Relaxed surfaces of Tl3Si26 (P-3m1)

Miller indices refer to the conventional cell with roughly a = 3.8 Å, c = 48.1 Å. A slab's termination, or an adsorbate's site, needn't be the most stable one. Unless it was free, the lattice is the bulk crystal's, which may come from another functional.

A (0001) slab (26 Si and 3 Tl atoms), relaxed in PBEsol with the first 24 atoms held:
29
Lattice="3.8405 0 0 -1.9202 3.326 0 0 0 60.3415" pbc="T T F"
Si 0 2.217 12.079
Si 1.92 1.109 12.839
Si 1.92 1.109 15.2
Si 0 0 15.977
Si 0 0 18.331
Si 0 2.217 19.114
Si 0 2.217 21.468
Si 1.92 1.109 22.252
Si 1.92 1.109 24.605
Si 0 0 25.39
Si 0 0 27.743
Si 0 2.217 28.527
Si 0 2.217 30.88
Si 1.92 1.109 31.665
Si 1.92 1.109 34.018
Si 0 0 34.803
Si 0 0 37.155
Si 0 2.217 37.94
Si 0 2.217 40.293
Si 1.92 1.109 41.078
Si 1.92 1.109 43.431
Si 0 0 44.214
Si 0 0 46.568
Si 0 2.217 47.345
Tl 3.839 0.001 6.955
Tl -0.015 2.226 9.409
Si 0 2.217 49.697
Si 1.919 1.109 50.577
Tl -0.007 2.221 52.788

A (01-15) slab (104 Si and 12 Tl atoms), relaxed in PBEsol with the first 58 atoms held:
116
Lattice="3.8405 0 0 -1.9202 50.9363 0 0 0 24.9213" pbc="T T F"
Si 0 6.06 10.344
Si 1.92 9.371 10.373
Si 0 12.693 10.399
Si 1.92 16.019 10.422
Si 0 19.347 10.446
Si 1.92 22.674 10.469
Si 0 26.002 10.493
Si 1.92 29.33 10.516
Si 0 32.657 10.54
Si 1.92 35.985 10.564
Si 0 39.313 10.587
Si 1.92 42.64 10.611
Si 0 45.968 10.634
Tl 1.92 49.577 10.56
Tl 1.92 1.086 10.889
Si 1.92 7.14 11.144
Tl 0 3.531 11.217
Si 0 10.468 11.167
Si 1.92 13.795 11.191
Si 0 17.123 11.214
Si 1.92 20.451 11.238
Si 0 23.778 11.261
Si 1.92 27.106 11.285
Si 0 30.434 11.308
Si 1.92 33.761 11.332
Si 0 37.089 11.355
Si 1.92 40.415 11.379
Si 0 43.737 11.405
Si 1.92 47.048 11.434
Si 1.92 7.146 13.487
Si 0 10.457 13.517
Si 1.92 13.778 13.542
Si 0 17.105 13.566
Si 1.92 20.433 13.59
Si 0 23.76 13.613
Si 1.92 27.088 13.637
Si 0 30.416 13.66
Si 1.92 33.743 13.684
Si 0 37.071 13.707
Si 1.92 40.399 13.731
Tl 0 50.663 13.704
Si 0 43.726 13.754
Si 1.92 47.054 13.778
Tl 0 2.172 14.033
Si 0 8.225 14.287
Si 1.92 11.554 14.311
Si 0 14.881 14.334
Tl 1.92 4.617 14.361
Si 1.92 18.209 14.358
Si 0 21.536 14.381
Si 1.92 24.864 14.405
Si 0 28.192 14.428
Si 1.92 31.519 14.452
Si 0 34.847 14.475
Si 1.92 38.174 14.499
Si 0 41.501 14.523
Si 1.92 44.823 14.549
Si 0 48.134 14.578
Si 1.92 4.612 6.843
Si 1.92 10.78 6.778
Si 1.92 23.782 6.819
Si 1.92 17.261 6.862
Si 0 33.964 6.969
Si 0 40.605 7.142
Si 0 11.767 7.588
Si 0 18.301 7.591
Si 0 24.788 7.576
Tl 1.92 50.685 7.703
Si 1.92 34.964 7.793
Tl 0 47.996 7.777
Si 1.92 41.65 7.917
Tl 1.92 2.251 8.003
Si 0 5.233 8.045
Si 0 7.531 8.126
Si 1.92 8.844 8.107
Si 0 13.953 8.23
Si 1.92 15.313 8.203
Si 1.92 21.889 8.25
Si 1.92 28.334 8.202
Si 1.92 30.64 8.247
Si 0 20.504 8.273
Si 0 26.998 8.28
Si 0 31.987 8.291
Si 1.92 37.19 8.376
Si 0 38.566 8.367
Si 1.92 43.885 8.449
Si 0 45.248 8.358
Si 1.92 10.309 16.472
Si 1.92 17.004 16.545
Si 0 8.946 16.564
Si 0 15.628 16.554
Si 0 22.207 16.631
Si 0 27.196 16.641
Si 0 33.69 16.649
Si 1.92 23.554 16.674
Si 1.92 25.86 16.719
Si 1.92 32.305 16.672
Si 1.92 38.881 16.718
Si 0 40.241 16.691
Si 1.92 45.35 16.814
Si 0 46.663 16.795
Tl 0 1.007 16.919
Si 0 48.961 16.876
Si 1.92 12.544 17.004
Tl 0 6.198 17.144
Si 1.92 19.23 17.128
Tl 1.92 3.509 17.218
Si 0 29.406 17.345
Si 0 35.893 17.33
Si 0 42.426 17.334
Si 0 13.589 17.779
Si 0 20.229 17.953
Si 1.92 30.412 18.102
Si 1.92 36.932 18.06
Si 1.92 43.414 18.143
Si 1.92 49.582 18.078

A (01-14) slab (104 Si and 12 Tl atoms), relaxed in PBEsol with the first 43 atoms held:
116
Lattice="3.8405 0 0 0 49.9495 0 0 0 27.6852" pbc="T T F"
Si 0 10.232 11.505
Si 1.92 22.458 11.577
Si 1.92 13.551 11.738
Si 0 25.778 11.81
Si 0 16.871 11.971
Si 1.92 29.097 12.043
Si 1.92 20.19 12.204
Si 0 32.417 12.276
Si 0 23.51 12.437
Si 1.92 35.736 12.509
Si 1.92 26.829 12.669
Si 0 39.056 12.742
Si 0 30.149 12.902
Si 1.92 42.375 12.975
Si 1.92 33.468 13.135
Si 0 45.696 13.207
Si 0 36.788 13.368
Tl 1.92 49.302 13.361
Si 1.92 6.77 13.612
Si 1.92 40.107 13.601
Tl 0 1.772 13.843
Si 0 10.073 13.849
Si 0 43.42 13.836
Si 1.92 13.386 14.084
Si 1.92 46.723 14.074
Tl 1.92 4.191 14.324
Si 0 16.705 14.317
Si 0 7.797 14.478
Si 1.92 20.024 14.55
Si 1.92 11.118 14.711
Si 0 23.344 14.783
Si 0 14.437 14.944
Si 1.92 26.663 15.016
Si 1.92 17.757 15.177
Si 0 29.983 15.249
Si 0 21.076 15.409
Si 1.92 33.303 15.482
Si 1.92 24.396 15.642
Si 0 36.622 15.714
Si 0 27.715 15.875
Si 1.92 39.942 15.947
Si 1.92 31.035 16.108
Si 0 43.261 16.18
Si 1.92 4.241 6.715
Si 0 5.421 7.145
Si 1.92 10.795 7.179
Tl 1.92 1.659 7.313
Si 1.92 17.258 7.557
Tl 0 49.143 7.824
Si 0 11.776 7.985
Si 0 7.45 8.274
Si 0 27.357 8.281
Si 1.92 8.782 8.368
Si 0 18.197 8.399
Si 0 13.929 8.738
Si 0 33.884 8.843
Si 1.92 15.281 8.859
Si 0 20.372 9.189
Si 1.92 21.701 9.206
Si 1.92 28.258 9.217
Tl 0 3.452 9.443
Si 1.92 23.996 9.363
Si 0 40.569 9.4
Si 0 25.328 9.512
Si 1.92 34.889 9.644
Si 1.92 30.443 9.939
Si 0 31.817 10.015
Si 0 6.093 10.227
Si 1.92 41.578 10.23
Si 1.92 37.064 10.4
Si 0 38.442 10.478
Tl 1.92 0.895 10.561
Si 1.92 9.161 10.685
Tl 0 47.954 10.718
Si 0 12.568 10.804
Si 1.92 43.781 10.894
Si 0 45.154 10.888
Si 1.92 15.805 11.14
Si 1.92 6.895 11.301
Si 0 19.188 11.297
Si 0 34.293 16.408
Si 1.92 46.595 16.38
Si 1.92 37.691 16.531
Si 0 8.324 16.809
Si 1.92 9.692 16.786
Tl 0 5.488 16.917
Si 0 40.926 16.882
Tl 1.92 2.423 16.985
Si 1.92 44.33 17.011
Si 0 15.009 17.21
Si 1.92 16.378 17.284
Si 1.92 11.899 17.417
Si 0 47.396 17.456
Si 0 21.552 17.705
Si 1.92 18.584 17.935
Si 1.92 22.892 17.851
Si 1.92 25.195 18.008
Si 0 26.538 17.997
Tl 0 0.028 18.306
Si 0 12.883 18.288
Si 1.92 31.631 18.383
Si 0 32.998 18.493
Si 1.92 38.198 18.813
Si 0 19.484 18.888
Si 0 28.693 18.851
Si 0 39.548 18.942
Si 0 35.173 19.243
Si 1.92 44.729 19.329
Si 0 46.069 19.444
Si 1.92 29.642 19.673
Si 0 41.703 19.693
Si 1.92 36.176 20.029
Tl 1.92 2.147 20.167
Si 1.92 42.694 20.483
Si 0 48.094 20.607
Si 1.92 49.374 20.785

A (01-13) slab (104 Si and 12 Tl atoms), relaxed in PBEsol with the first 45 atoms held:
116
Lattice="3.8405 0 0 -1.9202 49.1682 0 0 0 27.4556" pbc="T T F"
Si 1.92 34.298 11.383
Si 0 39.899 11.355
Si 1.92 11.892 11.498
Si 0 17.493 11.469
Si 0 37.594 11.832
Si 1.92 43.197 11.803
Si 0 15.189 11.947
Si 1.92 20.79 11.918
Tl 0 46.785 12.192
Si 1.92 40.885 12.282
Si 1.92 18.486 12.396
Si 0 24.087 12.367
Si 0 44.165 12.735
Tl 0 0 12.83
Si 0 21.784 12.844
Si 1.92 27.385 12.816
Si 1.92 5.003 12.926
Si 1.92 25.081 13.293
Si 0 30.682 13.265
Si 0 8.283 13.378
Tl 1.92 2.383 13.468
Si 0 28.378 13.742
Si 1.92 33.979 13.714
Si 1.92 11.574 13.828
Si 0 5.971 13.857
Si 1.92 31.675 14.191
Si 0 37.277 14.162
Si 1.92 9.27 14.306
Si 0 14.871 14.277
Si 0 34.973 14.64
Si 1.92 40.574 14.611
Si 1.92 18.168 14.726
Si 0 12.566 14.755
Si 1.92 38.269 15.089
Si 0 43.872 15.06
Si 1.92 15.864 15.203
Si 0 21.465 15.175
Tl 1.92 47.46 15.448
Si 0 41.56 15.539
Si 1.92 24.762 15.624
Si 0 19.161 15.652
Si 1.92 44.84 15.991
Tl 1.92 0.675 16.087
Si 1.92 22.458 16.101
Si 0 28.06 16.073
Si 0 5.658 7.332
Si 0 12.724 7.274
Si 1.92 29.873 7.512
Si 1.92 6.951 7.713
Si 1.92 39.161 7.701
Si 1.92 32.116 7.882
Si 1.92 9.231 8
Si 1.92 13.647 8.177
Si 0 33.404 8.16
Si 0 10.568 8.266
Si 0 35.712 8.285
Si 1.92 36.957 8.502
Si 1.92 23.101 8.784
Si 1.92 15.816 8.947
Si 0 39.819 8.904
Si 0 17.163 9.105
Si 0 19.496 9.243
Si 0 42.076 9.283
Tl 1.92 46.169 9.26
Si 0 4.681 9.509
Si 1.92 20.798 9.543
Si 1.921 43.367 9.459
Tl 0 48.751 9.691
Si 0 23.925 9.926
Si 1.92 29.892 9.899
Si 1.92 7.792 10.086
Si 0 26.247 10.094
Tl 0.001 2.046 10.247
Si 1.92 27.525 10.458
Si 0 33.184 10.541
Si 1.92 5.44 10.615
Si 0 10.903 10.592
Si 1.92 14.287 10.923
Si 0 30.839 10.924
Si 1.92 36.592 10.873
Si 0 8.641 11.106
Si -0.001 5.814 16.215
Tl 0 3.138 16.252
Si 1.92 31.412 16.527
Si 1.92 9.079 16.58
Si 0 25.734 16.584
Si 1.92 29.095 16.992
Si 0 34.703 16.994
Si 1.92 6.813 17.161
Si 0 12.364 17.164
Si 1.921 35.969 17.352
Si 0 10.006 17.544
Si 0 32.358 17.531
Si 1.92 38.28 17.511
Si 1.92 15.468 17.567
Si 0 16.754 17.822
Si 0 41.346 17.888
Si 0 19.057 18.037
Si 1.92 42.658 18.069
Si 1.92 13.21 18.226
Si 1.921 44.966 18.36
Si 1.92 22.037 18.452
Si 0 39.085 18.636
Si 0 23.325 18.725
Tl 0.001 47.998 18.704
Tl 0.001 1.385 18.965
Si 0 25.621 18.974
Tl 1.92 4.129 19.073
Si -0.001 8.239 19.157
Si 1.92 19.796 19.207
Si 1.92 28.599 19.348
Si 0 29.93 19.525
Si 1.919 6.958 19.575
Si 0 45.518 19.625
Si 0 32.192 19.885
Si 1.92 26.374 20.121

A (01-12) slab (104 Si and 12 Tl atoms), relaxed in PBEsol with the first 44 atoms held:
116
Lattice="3.8405 0 0 0 48.6025 0 0 0 27.5293" pbc="T T F"
Tl 1.92 2.335 11.428
Si 1.92 18.474 11.436
Si 1.92 34.317 11.486
Si 0 8.228 11.733
Si 0 24.064 11.783
Si 0 39.908 11.832
Si 0 5.889 12.056
Si 0 21.734 12.105
Si 0 37.576 12.154
Si 1.92 11.481 12.402
Si 1.92 27.324 12.452
Si 1.92 43.169 12.501
Si 1.92 9.15 12.724
Si 1.92 24.993 12.774
Si 1.92 40.83 12.824
Si 0 14.74 13.071
Si 0 30.584 13.121
Tl 0 46.723 13.129
Si 0 12.409 13.393
Si 0 28.253 13.443
Si 0 44.073 13.495
Si 1.92 18 13.74
Si 1.92 33.844 13.789
Tl 1.92 0.455 13.926
Si 1.92 15.669 14.062
Si 1.92 31.513 14.111
Si 0 5.44 14.356
Si 0 21.26 14.409
Si 0 37.104 14.458
Tl 0 2.79 14.722
Si 0 18.929 14.731
Si 0 34.773 14.78
Si 1.92 8.683 15.027
Si 1.92 24.519 15.078
Si 1.92 40.363 15.127
Si 1.92 6.344 15.35
Si 1.92 22.189 15.4
Si 1.92 38.032 15.449
Si 0 11.936 15.697
Si 0 27.779 15.746
Si 0 43.624 15.796
Si 0 9.605 16.019
Si 0 25.449 16.068
Si 0 41.285 16.119
Si 0 4.515 7.226
Si 1.92 30.206 7.366
Si 1.92 15.699 7.561
Tl 1.92 48.283 7.642
Si 1.92 32.414 7.913
Si 0 16.995 7.978
Si 1.92 22.939 8.148
Si 1.92 39.46 8.14
Si 0 33.68 8.218
Tl 0 2.112 8.346
Si 0 19.264 8.441
Si 1.92 5.063 8.461
Si 0 35.971 8.527
Si 1.92 20.616 8.791
Si 1.92 37.206 8.789
Si 1.92 7.283 9.165
Si 0 23.827 9.175
Si 0 10.949 9.288
Si 0 8.588 9.417
Si 0 40.026 9.399
Si 1.92 14.466 9.648
Si 1.92 29.855 9.718
Si 0 26.049 9.807
Tl 1.92 46.168 9.825
Si 0 42.263 9.885
Si 1.92 12.051 10.043
Si 1.92 27.402 10.118
Si 1.92 43.516 10.185
Si 0 17.62 10.416
Si 0 33.208 10.569
Tl 0 48.554 10.651
Si 0 15.241 10.775
Si 0 30.808 10.779
Si 1.92 5.276 10.853
Si 1.92 20.776 11.142
Si 1.92 36.641 11.126
Si 1.92 15.203 16.301
Si 1.92 31.106 16.429
Si 1.92 12.91 16.66
Si 1.92 28.753 16.738
Tl 1.92 47.174 16.864
Si 0 18.405 17.021
Si 1.92 44.099 17.04
Si 0 34.383 17.116
Si 0 16.034 17.346
Tl 0 1.45 17.431
Si 0 31.995 17.49
Si 1.92 35.634 17.561
Si 1.92 6.646 17.721
Si 1.92 21.539 17.746
Si 0 8 17.917
Si 1.92 37.936 17.885
Tl 1.92 3.933 18.033
Si 1.92 19.164 18.14
Si 0 22.775 18.146
Si 0 25.08 18.42
Si 0 40.987 18.43
Si 1.92 42.283 18.744
Si 0 10.08 18.893
Si 0 45.752 18.935
Si 1.92 13.171 19.003
Si 1.92 28.03 19.043
Si 0 38.683 19.057
Si 0 29.348 19.293
Si 0 14.505 19.351
Si 1.92 44.491 19.468
Si 1.92 25.747 19.634
Si 1.92 10.952 19.844
Si 0 16.758 19.81
Si 0 31.582 19.813
Tl 0 48.301 19.959
Si 1.92 18.031 20.261

A (10-11) slab (104 Si and 12 Tl atoms), relaxed in PBEsol with the first 41 atoms held:
116
Lattice="3.8405 0 0 1.9202 48.2599 0 0 0 27.5597" pbc="T T F"
Si 1.92 11.351 11.728
Si 3.84 27.079 11.703
Si 1.92 42.781 11.676
Si 1.92 13.699 11.89
Si 3.84 29.426 11.865
Tl 1.92 45.45 11.861
Si 3.84 5.014 12.401
Si 1.92 20.742 12.376
Si 3.84 36.468 12.352
Si 1.92 23.089 12.539
Si 3.84 38.816 12.514
Si 3.84 7.37 12.564
Si 1.92 30.132 13.025
Si 3.84 14.405 13.05
Tl 3.84 47.572 13.119
Si 3.84 16.752 13.212
Si 1.92 32.48 13.187
Si 1.92 8.069 13.724
Si 3.84 23.796 13.699
Si 1.92 39.515 13.673
Si 1.92 41.871 13.836
Si 1.92 10.417 13.886
Si 3.84 26.143 13.861
Si 3.84 33.186 14.347
Tl 3.84 1.434 14.377
Si 1.92 17.459 14.372
Si 1.92 19.806 14.534
Si 3.84 35.533 14.51
Si 3.84 4.104 14.561
Si 3.84 11.122 15.046
Si 1.92 26.849 15.021
Si 3.84 42.552 14.994
Si 3.84 13.47 15.208
Si 1.92 29.197 15.183
Tl 3.84 45.221 15.179
Si 1.92 4.785 15.719
Si 3.84 20.513 15.695
Si 1.92 36.239 15.67
Si 1.92 38.587 15.832
Si 1.92 7.14 15.882
Si 3.84 22.86 15.857
Si 1.92 9.78 7.421
Si 3.84 25.398 7.404
Tl 3.84 1.783 7.616
Si 3.84 33.46 7.556
Si 1.92 17.924 7.668
Si 1.92 41.203 7.996
Si 3.84 10.971 8.098
Si 1.92 26.605 8.063
Si 3.84 42.52 8.132
Si 3.84 35.556 8.452
Si 1.92 20.03 8.554
Tl 3.84 45.254 8.731
Si 3.84 4.288 8.919
Si 1.92 36.775 8.946
Si 1.92 5.684 9.008
Si 3.84 13.1 9.017
Si 3.84 21.286 9.002
Si 1.92 28.744 8.983
Si 1.92 8.087 9.152
Si 3.84 23.715 9.164
Si 1.92 39.152 9.224
Si 1.92 14.369 9.632
Si 3.84 30.027 9.591
Si 3.84 32.517 9.724
Tl 1.92 47.702 9.671
Si 1.92 16.849 9.769
Si 1.92 24.149 10.44
Si 3.84 39.736 10.421
Si 3.84 8.441 10.458
Si 3.84 10.83 10.532
Si 1.92 26.534 10.514
Si 3.84 42.081 10.492
Tl 1.92 1.812 10.823
Si 1.92 33.266 10.944
Si 3.84 17.593 10.978
Si 1.92 4.509 11.125
Si 3.84 20.023 11.139
Si 1.92 35.688 11.138
Si 1.92 14.227 16.428
Si 3.84 29.9 16.421
Tl 1.92 47.386 16.449
Si 1.92 16.654 16.613
Si 3.84 32.321 16.572
Si 1.92 23.4 17.046
Si 3.84 39.044 17.045
Si 3.84 7.756 17.053
Si 1.92 25.784 17.117
Si 3.84 41.459 17.093
Si 3.84 10.133 17.164
Tl 1.92 1.648 17.648
Si 3.84 17.402 17.827
Si 1.92 33.053 17.777
Si 1.92 35.511 17.91
Si 3.84 19.895 17.967
Si 1.92 4.471 18.084
Si 1.92 10.616 18.425
Si 3.84 26.211 18.395
Si 1.92 41.759 18.403
Tl 1.92 44.482 18.446
Si 3.84 36.769 18.501
Si 3.84 5.738 18.618
Si 1.92 13.027 18.574
Si 1.92 21.179 18.574
Si 3.84 28.638 18.557
Si 3.84 14.271 19.048
Si 1.92 29.893 19.008
Tl 3.84 46.986 19.202
Si 3.84 38.885 19.447
Si 1.92 23.319 19.493
Si 3.84 7.847 19.553
Si 3.84 16.37 19.949
Si 1.92 31.999 19.89
Si 1.92 40.073 20.108
Si 1.92 9.024 20.239
Si 3.84 24.526 20.153

A (01-11) slab (104 Si and 12 Tl atoms), relaxed in PBEsol with the first 40 atoms held:
116
Lattice="3.8405 0 0 -1.9202 48.2599 0 0 0 27.6756" pbc="T T F"
Si 1.92 8.986 11.574
Si 0 23.929 11.653
Si 0 21.582 11.815
Si 1.92 36.527 11.894
Si 1.92 34.179 12.056
Tl 1.92 0.229 12.179
Si 0 14.539 12.301
Si 0 12.192 12.464
Si 1.92 27.136 12.543
Si 1.92 24.789 12.705
Si 0 39.733 12.784
Si 0 5.173 12.949
Si 0 37.385 12.946
Tl 0 2.504 13.133
Si 1.92 17.746 13.191
Si 1.92 15.398 13.353
Si 0 30.343 13.432
Si 0 27.995 13.594
Si 1.92 42.94 13.673
Si 1.92 8.363 13.839
Si 1.92 40.585 13.836
Si 1.92 6.007 14.002
Si 0 20.952 14.081
Si 0 18.605 14.243
Si 1.92 33.549 14.322
Si 1.92 31.202 14.484
Tl 0 46.443 14.543
Si 0 11.563 14.73
Si 0 43.774 14.727
Si 0 9.215 14.892
Si 1.92 24.159 14.971
Si 1.92 21.811 15.133
Si 0 36.756 15.212
Si 0 34.408 15.374
Tl 0 0.458 15.497
Si 1.92 14.769 15.62
Si 1.92 12.421 15.782
Si 0 27.365 15.861
Si 0 25.018 16.023
Si 1.92 39.962 16.102
Si 1.92 6.806 7.533
Si 0 17.971 7.493
Si 1.92 30.623 7.71
Si 0 42.761 7.864
Si 0 8.063 8.026
Si 1.92 23.767 8.038
Si 0 20.165 8.149
Si 1.92 41.431 8.09
Si 1.92 32.814 8.372
Si 0 36.425 8.373
Si 1.92 21.46 8.503
Tl 0 45.53 8.621
Si 0 10.286 8.676
Si 0 34.109 8.738
Si 1.92 11.589 9.117
Si 1.92 13.964 9.122
Tl 0 0.113 9.165
Si 0 24.349 9.287
Si 1.92 5.412 9.482
Si 1.92 37.101 9.543
Si 1.92 39.491 9.489
Si 0 26.618 9.719
Tl 1.92 2.665 9.783
Si 0 17.418 9.79
Si 0 15.003 9.967
Si 1.92 30.173 10.029
Si 1.92 27.798 10.255
Si 0 42.611 10.275
Si 0 8.349 10.438
Si 0 40.286 10.569
Si 0 5.943 10.718
Si 1.92 20.644 10.769
Si 1.92 18.266 10.899
Si 0 33.293 11.006
Si 0 30.942 11.159
Si 1.92 43.444 11.365
Si 1.92 11.319 11.474
Tl 1.92 46.125 11.505
Tl 1.92 2.823 16.171
Si 1.92 37.628 16.202
Si 1.92 5.504 16.311
Si 0 18.005 16.517
Si 0 15.654 16.67
Si 1.92 30.681 16.777
Si 1.92 28.304 16.907
Si 0 43.005 16.958
Si 0 8.662 17.107
Si 0 40.599 17.238
Si 0 6.337 17.401
Si 1.92 21.15 17.42
Si 1.92 18.775 17.646
Si 0 33.945 17.709
Si 0 31.529 17.886
Tl 1.92 46.283 17.893
Si 0 22.329 17.957
Si 1.92 11.846 18.133
Si 1.92 9.456 18.186
Si 1.92 43.535 18.194
Si 0 24.599 18.388
Tl 1.92 0.574 18.51
Si 1.92 34.984 18.554
Si 1.92 37.359 18.559
Si 0 14.838 18.938
Si 0 38.662 19
Tl 0 3.418 19.054
Si 1.92 27.488 19.172
Si 0 12.522 19.302
Si 1.92 16.134 19.304
Si 0 28.782 19.526
Si 1.92 7.517 19.585
Si 1.92 25.181 19.638
Si 0 40.884 19.65
Si 0 6.186 19.811
Si 1.92 18.325 19.965
Si 1.92 42.142 20.142
Si 0 30.977 20.183

A (01-13) slab (104 Si and 12 Tl atoms), relaxed in PBEsol with the first 66 atoms held:
116
Lattice="3.8405 0 0 -1.9202 49.1682 0 0 0 30.493" pbc="T T F"
Si 0 32.35 11.722
Si 1.92 37.952 11.694
Si 0 9.945 11.837
Si 1.92 15.546 11.808
Si 0 41.248 12.143
Si 1.92 35.647 12.171
Si 1.92 13.241 12.286
Si 0 18.843 12.257
Si 0 38.944 12.62
Si 1.92 44.547 12.591
Si 0 16.539 12.735
Si 1.92 22.14 12.706
Tl 0 48.135 12.98
Si 1.92 42.235 13.07
Si 1.92 19.836 13.184
Si 0 25.437 13.155
Si 0 45.515 13.523
Tl 0 1.35 13.618
Si 0 23.133 13.632
Si 1.92 28.735 13.604
Si 1.92 6.353 13.714
Si 1.92 26.431 14.081
Si 0 32.032 14.053
Si 0 9.633 14.166
Tl 1.92 3.733 14.256
Si 0 29.728 14.53
Si 1.92 35.329 14.502
Si 0 7.321 14.645
Si 1.92 12.924 14.616
Si 1.92 33.025 14.979
Si 0 38.627 14.95
Si 1.92 10.62 15.094
Si 0 16.221 15.065
Si 0 36.322 15.428
Si 1.92 41.923 15.399
Si 0 13.916 15.543
Si 1.92 19.518 15.514
Si 0 45.222 15.848
Si 1.92 39.619 15.877
Si 1.92 17.214 15.991
Si 0 22.815 15.963
Tl 1.92 48.81 16.236
Si 0 42.91 16.327
Si 0 20.511 16.44
Si 1.92 26.112 16.412
Si 1.92 46.19 16.779
Tl 1.92 2.025 16.875
Si 1.92 23.808 16.889
Si 0 29.41 16.861
Si 0 7.028 16.97
Si 0 27.106 17.338
Si 1.92 32.707 17.309
Si 1.92 10.308 17.423
Tl 0 4.408 17.513
Si 1.92 30.403 17.787
Si 0 36.004 17.758
Si 1.92 7.996 17.902
Si 0 13.599 17.873
Si 0 33.7 18.236
Si 1.92 39.302 18.207
Si 1.92 16.895 18.322
Si 0 11.294 18.35
Si 1.92 36.997 18.685
Si 0 42.598 18.656
Si 1.92 14.591 18.799
Si 0 20.193 18.771
Si 0 8.302 7.341
Tl 1.92 2.035 7.781
Si 0 6.086 8.107
Si 0 14.866 8.239
Si 1.92 4.744 8.33
Si 1.92 9.067 8.462
Si 1.92 11.359 8.741
Si 0 12.637 9.034
Si 1.92 15.606 9.413
Si 1.92 17.916 9.542
Si 1.92 24.898 9.576
Si 0 19.141 9.892
Si 0 21.453 9.968
Tl 1.92 0.424 10.377
Si 1.92 22.671 10.356
Si 0 5.689 10.482
Si 1.92 31.468 10.676
Tl 0 3.037 10.81
Si 0 25.606 10.778
Si 1.92 9.003 10.867
Si 0 27.915 10.968
Si 1.92 29.191 11.249
Si 1.92 6.683 11.399
Si 0 12.241 11.386
Si 0 34.59 11.612
Si 0 17.953 18.881
Si 0 40.302 19.107
Si 1.92 45.86 19.094
Si 1.92 23.352 19.244
Si 0 24.628 19.525
Si 1.92 43.54 19.626
Tl 1.92 0.338 19.683
Si 0 26.937 19.715
Si 1.92 21.075 19.817
Si 0 46.854 20.011
Tl 0 2.951 20.116
Si 1.92 29.872 20.137
Si 0 31.09 20.525
Si 0 33.402 20.601
Si 1.92 27.645 20.917
Si 1.92 34.627 20.951
Si 1.92 36.937 21.08
Si 0 39.906 21.459
Si 1.92 41.184 21.752
Si 1.92 43.476 22.031
Si 1.92 47.799 22.163
Si 0 37.677 22.254
Si 0 46.457 22.386
Tl 0 1.34 22.712
Si 0 44.241 23.152

A (01-14) slab (104 Si and 12 Tl atoms), relaxed in PBEsol with the first 42 atoms held:
116
Lattice="3.8405 0 0 0 49.9495 0 0 0 27.1513" pbc="T T F"
Si 0 19.304 11.265
Si 1.92 31.531 11.337
Si 1.92 22.624 11.498
Si 0 34.851 11.57
Si 0 25.944 11.731
Si 1.92 38.17 11.803
Si 1.92 29.263 11.964
Si 0 41.489 12.036
Si 0 32.583 12.197
Si 1.92 44.81 12.269
Si 1.92 35.902 12.43
Tl 0 48.416 12.423
Si 0 5.884 12.673
Si 0 39.221 12.663
Tl 1.92 0.886 12.904
Si 1.92 9.187 12.911
Si 1.92 42.534 12.898
Si 0 12.5 13.146
Si 0 45.837 13.135
Tl 0 3.305 13.386
Si 1.92 15.819 13.379
Si 1.92 6.912 13.54
Si 0 19.139 13.612
Si 0 10.232 13.772
Si 1.92 22.458 13.845
Si 1.92 13.551 14.005
Si 0 25.778 14.077
Si 0 16.871 14.238
Si 1.92 29.097 14.31
Si 1.92 20.19 14.471
Si 0 32.417 14.543
Si 0 23.51 14.704
Si 1.92 35.736 14.776
Si 1.92 26.829 14.937
Si 0 39.056 15.009
Si 0 30.149 15.17
Si 1.92 42.375 15.242
Si 1.92 33.468 15.403
Si 0 45.696 15.475
Si 0 36.788 15.636
Tl 1.92 49.302 15.629
Si 1.92 6.77 15.879
Si 1.92 19.676 6.995
Si 1.92 26.356 7.451
Si 1.92 12.285 7.696
Si 0 13.809 7.809
Si 0 20.688 7.793
Si 0 16.181 7.933
Si 1.92 33.012 7.922
Si 1.92 17.576 8.131
Si 0 27.365 8.244
Si 0 10.695 8.34
Si 0 22.903 8.474
Si 1.92 39.709 8.489
Si 1.92 24.282 8.608
Si 0 34.023 8.711
Si 0 29.565 8.943
Si 1.92 30.934 9.065
Si 1.92 5.238 9.193
Si 0 40.711 9.326
Si 0 36.195 9.468
Si 1.92 37.571 9.538
Si 0 8.528 9.56
Tl 1.92 47.158 9.765
Tl 0 0.253 9.858
Si 1.92 44.289 9.94
Si 1.92 11.747 10.029
Si 0 42.918 9.968
Si 0 15.019 10.128
Tl 1.92 2.852 10.33
Si 0 6.127 10.264
Si 1.92 18.202 10.419
Si 1.92 9.453 10.586
Si 0 21.629 10.581
Si 0 12.768 10.851
Si 1.92 24.861 10.891
Si 0 28.274 11.038
Si 1.92 15.975 11.084
Si 1.92 40.032 15.968
Si 0 10.153 16.091
Si 0 43.427 16.063
Tl 0 1.824 16.29
Si 1.92 13.424 16.293
Tl 1.92 4.209 16.409
Si 1.92 46.575 16.506
Si 0 16.794 16.582
Si 0 7.892 16.762
Si 1.92 20.157 16.904
Si 1.92 11.17 17
Si 0 23.674 17.044
Si 0 14.475 17.124
Si 1.92 25.04 17.18
Si 1.92 27.339 17.452
Si 0 30.561 17.456
Si 1.92 31.933 17.517
Si 1.92 17.735 17.607
Si 0 21.318 17.661
Si 0 37.214 17.916
Si 1.92 38.555 18.033
Si 1.92 34.143 18.11
Si 0 28.331 18.393
Si 0 43.734 18.376
Si 1.92 45.039 18.531
Si 1.92 40.747 18.638
Si 1.92 47.338 18.818
Si 1.92 15.504 18.851
Tl 0 0.423 19.034
Si 0 35.103 18.999
Si 0 8.567 19.107
Si 1.92 9.954 19.187
Tl 1.92 2.958 19.276
Tl 0 5.694 19.27
Si 1.92 12.325 19.297
Si 0 13.879 19.442
Si 0 41.687 19.524
Si 0 47.929 20.028
